Relaxed structures: Fm-3m Cu(111) on R-3m CdCl2(0001)

7 cells of Cu(111) on 3 of CdCl2(0001), with [2-31] along [10-10]; the film is strained by −0.4% and −0.4% in the plane and +0.2% along its normal. The learned potential PET-MAD placed the film on the substrate, for up to three pairs of terminations. DFT then relaxed up to 6 Å on each side of the interface, with the rest of the substrate held and the rest of the film rigid, and the same atoms of each slab alone.

The interface (Cd12Cl24Cu42), relaxed in r2SCAN+rVV10:
78
Lattice="0 6.6513 0 -5.7602 -3.3256 0 0 0 48" pbc="T T F"
Cl -3.843 -2.219 7.331
Cl -1.923 1.106 7.331
Cl -0.003 4.432 7.331
Cd -3.842 -0.001 8.775
Cd -0.002 -0.001 8.775
Cd -1.922 3.325 8.775
Cl -1.923 -1.109 10.21
Cl -3.843 2.217 10.21
Cl -0.003 2.217 10.21
Cl -3.84 0 13.172
Cl 0 0 13.172
Cl -1.92 3.326 13.172
Cd -1.92 -1.109 14.612
Cd -3.84 2.217 14.612
Cd 0 2.217 14.612
Cl -3.84 -2.217 16.051
Cl -1.92 1.109 16.051
Cl 0 4.434 16.051
Cl -1.92 -1.109 18.964
Cl -3.84 2.217 18.964
Cl 0 2.217 18.964
Cd -3.84 -2.217 20.404
Cd -1.92 1.109 20.404
Cd 0 4.434 20.404
Cl -3.84 0 21.843
Cl 0 0 21.843
Cl -1.92 3.326 21.843
Cl -5.75 1.101 24.698
Cl -1.921 1.106 24.701
Cl -3.827 4.44 24.701
Cd -3.832 -0.001 26.141
Cd -5.753 3.324 26.106
Cd -1.912 3.325 26.125
Cl -5.758 -1.117 27.569
Cl -3.84 2.223 27.57
Cl -1.899 5.54 27.576
Cu -3.867 -1.652 30.546
Cu -5.51 0.252 30.537
Cu -3.042 0.725 30.542
Cu -0.575 1.202 30.527
Cu -4.688 2.626 30.518
Cu -2.22 3.1 30.545
Cu -1.398 5.476 30.501
Cu -5.231 -1.177 32.572
Cu -2.757 -0.705 32.566
Cu -4.405 1.198 32.566
Cu -1.935 1.673 32.568
Cu -3.587 3.57 32.568
Cu -1.116 4.053 32.561
Cu -0.293 6.422 32.552
Cu -4.941 -2.603 34.612
Cu -4.115 -0.226 34.614
Cu -1.646 0.249 34.611
Cu -3.293 2.148 34.613
Cu -0.826 2.627 34.613
Cu -2.471 4.524 34.613
Cu -0.002 5.001 34.611
Cu -3.842 -1.637 36.673
Cu -5.487 0.263 36.673
Cu -3.019 0.738 36.673
Cu -0.55 1.213 36.673
Cu -4.665 2.639 36.673
Cu -2.196 3.114 36.673
Cu -1.373 5.489 36.673
Cu -5.204 -1.161 38.71
Cu -2.736 -0.686 38.71
Cu -4.381 1.214 38.71
Cu -1.913 1.689 38.71
Cu -3.559 3.59 38.71
Cu -1.09 4.065 38.71
Cu -0.267 6.44 38.71
Cu -4.931 -2.586 40.744
Cu -4.108 -0.211 40.744
Cu -1.639 0.264 40.744
Cu -5.754 1.689 40.744
Cu -3.285 2.164 40.744
Cu -0.816 2.64 40.744
Cu -2.462 4.54 40.744

The strained slab of Fm-3m Cu(111) alone (Cu42), relaxed in r2SCAN+rVV10:
42
Lattice="0 6.6513 0 -5.7602 -3.3256 0 0 0 24" pbc="T T F"
Cu -3.863 -1.656 6.875
Cu -5.509 0.245 6.875
Cu -3.04 0.72 6.875
Cu -0.572 1.195 6.875
Cu -4.686 2.62 6.875
Cu -2.218 3.095 6.875
Cu -1.395 5.47 6.875
Cu -5.231 -1.182 8.915
Cu -2.763 -0.707 8.915
Cu -4.408 1.193 8.915
Cu -1.94 1.669 8.915
Cu -3.586 3.569 8.915
Cu -1.117 4.044 8.915
Cu -0.294 6.42 8.915
Cu -4.95 -2.606 10.963
Cu -4.127 -0.231 10.963
Cu -1.658 0.244 10.963
Cu -3.304 2.145 10.963
Cu -0.835 2.62 10.963
Cu -2.481 4.52 10.963
Cu -0.013 4.995 10.963
Cu -3.855 -1.648 13.019
Cu -5.5 0.253 13.019
Cu -3.032 0.728 13.019
Cu -0.563 1.203 13.019
Cu -4.678 2.628 13.019
Cu -2.209 3.103 13.019
Cu -1.386 5.479 13.019
Cu -5.217 -1.172 15.056
Cu -2.749 -0.697 15.056
Cu -4.394 1.204 15.056
Cu -1.926 1.679 15.056
Cu -3.571 3.579 15.056
Cu -1.103 4.054 15.056
Cu -0.28 6.43 15.056
Cu -4.944 -2.597 17.09
Cu -4.121 -0.222 17.09
Cu -1.652 0.254 17.09
Cu -3.298 2.154 17.09
Cu -0.829 2.629 17.09
Cu -2.475 4.529 17.09
Cu -0.006 5.005 17.09
